Relaxed structures from a DFT study of the etch step *WO2 + *O → WO3(g) (the W is an adatom, and takes O from the terrace) on W(110) with 8.0 O per nm² on its terrace

They can include metastable forms and reference structures, such as a clean host or a free molecule. Learned potentials proposed many of the starting structures, and made any amorphous part.

A slab (O11W65), relaxed in r2SCAN+rVV10 with the first 32 atoms held:
76
Lattice="10.9511 0 0 -3.6504 10.3248 0 0 0 22.5" pbc="T T F"
W 0.913 1.291 6
W 3.65 1.291 6
W 6.388 1.291 6
W 9.126 1.291 6
W 0 3.872 6
W 2.738 3.872 6
W 5.475 3.872 6
W 8.213 3.872 6
W -0.913 6.453 6
W 1.825 6.453 6
W 4.563 6.453 6
W 7.301 6.453 6
W -1.825 9.034 6
W 0.913 9.034 6
W 3.65 9.034 6
W 6.388 9.034 6
W 0 0 8.235
W 2.738 0 8.235
W 5.476 0 8.235
W 8.213 0 8.235
W -0.913 2.581 8.235
W 1.825 2.581 8.235
W 4.563 2.581 8.235
W 7.301 2.581 8.235
W -1.825 5.162 8.235
W 0.913 5.162 8.235
W 3.65 5.162 8.235
W 6.388 5.162 8.235
W -2.738 7.744 8.235
W 0 7.744 8.235
W 2.738 7.744 8.235
W 5.475 7.744 8.235
W 1.82 6.454 10.45
W 7.322 6.488 10.436
W 0.887 1.295 10.464
W 3.637 1.285 10.459
W 6.352 1.326 10.497
W 9.085 1.315 10.493
W -0.008 3.884 10.47
W 2.74 3.87 10.481
W 5.452 3.892 10.498
W 8.194 3.895 10.517
W -0.906 6.462 10.46
W 4.557 6.461 10.463
W -1.831 9.04 10.47
W 0.903 9.032 10.507
W 3.633 9.042 10.491
W 6.375 9.05 10.499
W 1.766 2.574 12.585
W 2.577 0.04 12.689
W 5.407 0.019 12.659
W 10.886 0.005 12.685
W 8.056 0.127 12.713
W 9.976 2.549 12.73
W 0.845 5.154 12.65
W 9.09 5.166 12.672
W 3.56 5.252 12.733
W 6.32 5.348 12.67
W -2.7 7.743 12.714
W 0.041 7.706 12.699
W 2.769 7.755 12.683
W 5.468 7.827 12.684
W 4.494 2.59 12.8
W 7.199 2.649 12.837
O 0.526 3.491 13.847
O 1.433 8.702 13.843
O 4.03 0.879 13.863
O 9.571 0.897 13.919
O 8.688 3.548 13.922
O 7.865 6.114 13.902
O -1.278 8.677 13.884
O 4.154 8.74 13.876
O 6.884 8.709 13.872
O 6.045 2.555 14.533
W 5.215 4.266 14.657
O 3.625 5.17 14.774

A slab (O11W65), relaxed in r2SCAN+rVV10 with the first 32 atoms held:
76
Lattice="10.9511 0 0 -3.6504 10.3248 0 0 0 22.5" pbc="T T F"
W 0.913 1.291 6
W 3.65 1.291 6
W 6.388 1.291 6
W 9.126 1.291 6
W 0 3.872 6
W 2.738 3.872 6
W 5.475 3.872 6
W 8.213 3.872 6
W -0.913 6.453 6
W 1.825 6.453 6
W 4.563 6.453 6
W 7.301 6.453 6
W -1.825 9.034 6
W 0.913 9.034 6
W 3.65 9.034 6
W 6.388 9.034 6
W 0 0 8.235
W 2.738 0 8.235
W 5.476 0 8.235
W 8.213 0 8.235
W -0.913 2.581 8.235
W 1.825 2.581 8.235
W 4.563 2.581 8.235
W 7.301 2.581 8.235
W -1.825 5.162 8.235
W 0.913 5.162 8.235
W 3.65 5.162 8.235
W 6.388 5.162 8.235
W -2.738 7.744 8.235
W 0 7.744 8.235
W 2.738 7.744 8.235
W 5.475 7.744 8.235
W 3.631 1.289 10.441
W 7.317 6.488 10.45
W 0.897 1.302 10.494
W 6.353 1.318 10.482
W 9.09 1.313 10.491
W -0.001 3.883 10.48
W 2.732 3.879 10.466
W 5.45 3.89 10.493
W 8.188 3.899 10.512
W -0.904 6.459 10.463
W 1.824 6.453 10.451
W 4.557 6.46 10.47
W -1.829 9.042 10.485
W 0.913 9.027 10.497
W 3.631 9.044 10.494
W 6.372 9.049 10.494
W 5.352 0.038 12.654
W 10.87 0.025 12.72
W 8.097 0.137 12.715
W 1.803 2.517 12.689
W 4.481 2.595 12.674
W 9.925 2.581 12.71
W 0.845 5.104 12.661
W 3.546 5.247 12.732
W 9.08 5.171 12.679
W 6.307 5.332 12.705
W -2.715 7.74 12.72
W 0.044 7.697 12.696
W 2.774 7.749 12.695
W 5.469 7.847 12.677
W -0.984 10.311 12.653
W 7.184 2.646 12.81
O 1.442 8.742 13.847
O 1.397 0.891 13.897
O 9.541 0.926 13.935
O 0.485 3.491 13.864
O 8.652 3.557 13.926
O 7.839 6.102 13.91
O -1.25 8.661 13.88
O 6.878 8.676 13.897
O 4.13 8.777 13.862
O 5.896 2.357 14.452
W 5.166 4.126 14.632
O 3.611 5.068 14.782

A slab (O11W65), relaxed in r2SCAN+rVV10 with the first 32 atoms held:
76
Lattice="10.9511 0 0 -3.6504 10.3248 0 0 0 22.5" pbc="T T F"
W 0.913 1.291 6
W 3.65 1.291 6
W 6.388 1.291 6
W 9.126 1.291 6
W 0 3.872 6
W 2.738 3.872 6
W 5.475 3.872 6
W 8.213 3.872 6
W -0.913 6.453 6
W 1.825 6.453 6
W 4.563 6.453 6
W 7.301 6.453 6
W -1.825 9.034 6
W 0.913 9.034 6
W 3.65 9.034 6
W 6.388 9.034 6
W 0 0 8.235
W 2.738 0 8.235
W 5.476 0 8.235
W 8.213 0 8.235
W -0.913 2.581 8.235
W 1.825 2.581 8.235
W 4.563 2.581 8.235
W 7.301 2.581 8.235
W -1.825 5.162 8.235
W 0.913 5.162 8.235
W 3.65 5.162 8.235
W 6.388 5.162 8.235
W -2.738 7.744 8.235
W 0 7.744 8.235
W 2.738 7.744 8.235
W 5.475 7.744 8.235
W 3.62 1.266 10.428
W 7.316 6.485 10.434
W 0.871 1.303 10.463
W 6.351 1.314 10.483
W 9.069 1.328 10.509
W -0.017 3.888 10.481
W 2.731 3.87 10.474
W 5.452 3.889 10.478
W 8.189 3.894 10.487
W 1.841 6.447 10.477
W -0.902 6.465 10.489
W 4.564 6.461 10.469
W -1.833 9.043 10.467
W 0.902 9.031 10.499
W 3.635 9.042 10.498
W 6.37 9.059 10.498
W 1.735 2.569 12.593
W 2.585 0.021 12.682
W 5.415 0.016 12.657
W 10.875 0.045 12.687
W 8.052 0.137 12.742
W 4.433 2.543 12.676
W 0.929 5.142 12.69
W 9.107 5.2 12.653
W 6.385 5.292 12.66
W 0.035 7.721 12.732
W -2.747 7.814 12.681
W 2.778 7.759 12.701
W 5.462 7.826 12.675
W 9.929 2.609 12.756
W 7.189 2.671 12.892
W 3.606 5.219 12.857
O 4.051 0.863 13.849
O 9.58 0.954 13.929
O 0.506 3.458 13.87
O -0.389 6.038 13.874
O 7.855 6.157 13.858
O -1.318 8.701 13.89
O 1.456 8.695 13.869
O 4.161 8.747 13.883
O 6.863 8.747 13.863
W 5.362 3.95 14.577
O 6.919 2.88 14.825
O 3.836 5.072 14.797

A slab (O8W64), relaxed in r2SCAN+rVV10 with the first 32 atoms held:
72
Lattice="10.9511 0 0 -3.6504 10.3248 0 0 0 22.5" pbc="T T F"
W 0.913 1.291 6
W 3.65 1.291 6
W 6.388 1.291 6
W 9.126 1.291 6
W 0 3.872 6
W 2.738 3.872 6
W 5.475 3.872 6
W 8.213 3.872 6
W -0.913 6.453 6
W 1.825 6.453 6
W 4.563 6.453 6
W 7.301 6.453 6
W -1.825 9.034 6
W 0.913 9.034 6
W 3.65 9.034 6
W 6.388 9.034 6
W 0 0 8.235
W 2.738 0 8.235
W 5.476 0 8.235
W 8.213 0 8.235
W -0.913 2.581 8.235
W 1.825 2.581 8.235
W 4.563 2.581 8.235
W 7.301 2.581 8.235
W -1.825 5.162 8.235
W 0.913 5.162 8.235
W 3.65 5.162 8.235
W 6.388 5.162 8.235
W -2.738 7.744 8.235
W 0 7.744 8.235
W 2.738 7.744 8.235
W 5.475 7.744 8.235
W 0.887 1.307 10.47
W 3.641 1.297 10.479
W 6.364 1.311 10.471
W 9.098 1.305 10.486
W -0.023 3.896 10.495
W 2.738 3.883 10.481
W 5.461 3.892 10.451
W 8.199 3.887 10.477
W -0.914 6.459 10.493
W 1.815 6.467 10.458
W 4.548 6.458 10.468
W 7.295 6.459 10.461
W -1.83 9.04 10.488
W 0.903 9.041 10.513
W 3.635 9.039 10.504
W 6.367 9.039 10.514
W 1.754 2.587 12.604
W 7.193 2.664 12.597
W 3.645 5.161 12.603
W 6.366 5.205 12.622
W 2.587 0.042 12.718
W 5.412 0.033 12.691
W 8.05 0.107 12.725
W 10.887 0.052 12.682
W 4.476 2.563 12.711
W 9.932 2.601 12.742
W 0.946 5.161 12.711
W 9.043 5.262 12.687
W 2.789 7.738 12.709
W 5.52 7.735 12.722
W -2.742 7.813 12.679
W 0.047 7.728 12.751
O 4.058 0.955 13.899
O 9.556 0.959 13.901
O 0.469 3.488 13.852
O -0.451 6.027 13.883
O -1.327 8.682 13.898
O 1.479 8.71 13.887
O 4.193 8.723 13.87
O 6.903 8.754 13.875

A slab (O11W65), relaxed in r2SCAN+rVV10 with the first 32 atoms held:
76
Lattice="10.9511 0 0 -3.6504 10.3248 0 0 0 22.5" pbc="T T F"
W 0.913 1.291 6
W 3.65 1.291 6
W 6.388 1.291 6
W 9.126 1.291 6
W 0 3.872 6
W 2.738 3.872 6
W 5.475 3.872 6
W 8.213 3.872 6
W -0.913 6.453 6
W 1.825 6.453 6
W 4.563 6.453 6
W 7.301 6.453 6
W -1.825 9.034 6
W 0.913 9.034 6
W 3.65 9.034 6
W 6.388 9.034 6
W 0 0 8.235
W 2.738 0 8.235
W 5.476 0 8.235
W 8.213 0 8.235
W -0.913 2.581 8.235
W 1.825 2.581 8.235
W 4.563 2.581 8.235
W 7.301 2.581 8.235
W -1.825 5.162 8.235
W 0.913 5.162 8.235
W 3.65 5.162 8.235
W 6.388 5.162 8.235
W -2.738 7.744 8.235
W 0 7.744 8.235
W 2.738 7.744 8.235
W 5.475 7.744 8.235
W 2.723 3.836 10.413
W 0.916 1.28 10.487
W 3.672 1.274 10.507
W 6.404 1.292 10.5
W 9.134 1.294 10.507
W -0.012 3.862 10.487
W 5.477 3.864 10.459
W 8.205 3.874 10.467
W -0.887 6.425 10.486
W 1.84 6.428 10.47
W 7.298 6.439 10.483
W 4.572 6.453 10.473
W -1.793 9.021 10.466
W 0.967 9.001 10.501
W 3.678 9.011 10.488
W 6.404 9.043 10.469
W 3.629 5.062 12.569
W -2.629 7.764 12.582
W 1.831 2.51 12.66
W 4.521 2.56 12.71
W 7.241 2.619 12.71
W 9.99 2.614 12.748
W 0.978 5.066 12.675
W 6.414 5.172 12.709
W 9.108 5.178 12.699
W 0.135 7.712 12.728
W 5.602 7.811 12.675
W 2.003 10.229 12.715
W -3.5 10.297 12.725
W -0.836 10.261 12.69
W 4.639 10.321 12.662
W 2.824 7.659 12.855
O -1.396 6.849 13.84
O 3.132 1.566 13.86
O 5.854 1.602 13.868
O 8.557 1.644 13.873
O 0.421 1.656 13.886
O -0.465 4.299 13.883
O 0.49 9.36 13.903
O 5.955 9.434 13.896
O 6.184 6.448 14.388
W 4.368 6.053 14.839
O 3.32 7.598 14.764
O 4.057 4.969 16.12

A slab (O11W65), relaxed in r2SCAN+rVV10 with the first 32 atoms held:
76
Lattice="10.9511 0 0 -3.6504 10.3248 0 0 0 22.5" pbc="T T F"
W 0.913 1.291 6
W 3.65 1.291 6
W 6.388 1.291 6
W 9.126 1.291 6
W 0 3.872 6
W 2.738 3.872 6
W 5.475 3.872 6
W 8.213 3.872 6
W -0.913 6.453 6
W 1.825 6.453 6
W 4.563 6.453 6
W 7.301 6.453 6
W -1.825 9.034 6
W 0.913 9.034 6
W 3.65 9.034 6
W 6.388 9.034 6
W 0 0 8.235
W 2.738 0 8.235
W 5.476 0 8.235
W 8.213 0 8.235
W -0.913 2.581 8.235
W 1.825 2.581 8.235
W 4.563 2.581 8.235
W 7.301 2.581 8.235
W -1.825 5.162 8.235
W 0.913 5.162 8.235
W 3.65 5.162 8.235
W 6.388 5.162 8.235
W -2.738 7.744 8.235
W 0 7.744 8.235
W 2.738 7.744 8.235
W 5.475 7.744 8.235
W 2.735 3.851 10.441
W 0.925 1.292 10.491
W 3.664 1.275 10.505
W 6.402 1.289 10.499
W 9.135 1.294 10.516
W -0.001 3.864 10.463
W 5.476 3.872 10.464
W 8.213 3.865 10.453
W -0.894 6.433 10.477
W 1.846 6.433 10.506
W 4.579 6.442 10.465
W 7.306 6.446 10.49
W -1.8 9.022 10.462
W 0.947 9.01 10.495
W 3.679 9.018 10.472
W 6.414 9.048 10.455
W -2.637 7.734 12.615
W 4.494 2.528 12.687
W 1.749 2.554 12.687
W 7.229 2.615 12.7
W 9.974 2.611 12.71
W 3.698 5.018 12.688
W -1.755 5.139 12.653
W 1.013 5.11 12.664
W 6.474 5.187 12.666
W 0.042 7.758 12.744
W 5.558 7.796 12.678
W -3.52 10.244 12.706
W 1.993 10.191 12.714
W -0.863 10.273 12.688
W 4.603 10.295 12.686
W 2.88 7.635 12.79
O 8.567 1.627 13.846
O 0.358 1.628 13.871
O 3.096 1.592 13.855
O 5.836 1.603 13.85
O 1.375 6.724 13.877
O -1.407 6.779 13.858
O 0.483 9.396 13.907
O 5.973 9.444 13.9
O 6.37 6.541 14.304
O 3.822 4.89 14.717
W 4.487 6.606 14.853
O 3.921 7.622 16.107

A slab (O11W65), relaxed in r2SCAN+rVV10 with the first 32 atoms held:
76
Lattice="10.9511 0 0 -3.6504 10.3248 0 0 0 22.5" pbc="T T F"
W 0.913 1.291 6
W 3.65 1.291 6
W 6.388 1.291 6
W 9.126 1.291 6
W 0 3.872 6
W 2.738 3.872 6
W 5.475 3.872 6
W 8.213 3.872 6
W -0.913 6.453 6
W 1.825 6.453 6
W 4.563 6.453 6
W 7.301 6.453 6
W -1.825 9.034 6
W 0.913 9.034 6
W 3.65 9.034 6
W 6.388 9.034 6
W 0 0 8.235
W 2.738 0 8.235
W 5.476 0 8.235
W 8.213 0 8.235
W -0.913 2.581 8.235
W 1.825 2.581 8.235
W 4.563 2.581 8.235
W 7.301 2.581 8.235
W -1.825 5.162 8.235
W 0.913 5.162 8.235
W 3.65 5.162 8.235
W 6.388 5.162 8.235
W -2.738 7.744 8.235
W 0 7.744 8.235
W 2.738 7.744 8.235
W 5.475 7.744 8.235
W 6.402 9.071 10.409
W 0.912 1.297 10.491
W 3.653 1.285 10.485
W 6.371 1.295 10.5
W 9.103 1.306 10.5
W -0.022 3.89 10.503
W 2.713 3.87 10.452
W 5.448 3.894 10.478
W 8.168 3.903 10.5
W -0.925 6.466 10.501
W 1.821 6.462 10.469
W 4.535 6.455 10.483
W 7.279 6.48 10.469
W -1.812 9.035 10.484
W 0.925 9.023 10.474
W 3.642 9.043 10.46
W 4.432 2.579 12.644
W 3.566 5.118 12.633
W 5.506 7.863 12.555
W -0.006 0.07 12.668
W 8.26 0.051 12.707
W 1.741 2.549 12.68
W 9.934 2.644 12.715
W 7.156 2.692 12.716
W 0.894 5.096 12.696
W 8.931 5.236 12.724
W 0.02 7.673 12.71
W 8.152 7.838 12.676
W -0.866 10.275 12.736
W 1.888 10.296 12.711
W 6.244 5.23 12.784
W 2.686 7.779 12.778
O -0.48 6.035 13.848
O 1.424 0.919 13.876
O 4.22 0.979 13.866
O 6.907 1 13.862
O 9.643 0.982 13.894
O 0.451 3.491 13.893
O 8.589 3.579 13.907
O -1.348 8.596 13.881
O 4.921 5.141 14.429
W 4.701 6.996 14.843
O 2.914 7.462 14.752
O 5.607 7.681 16.119
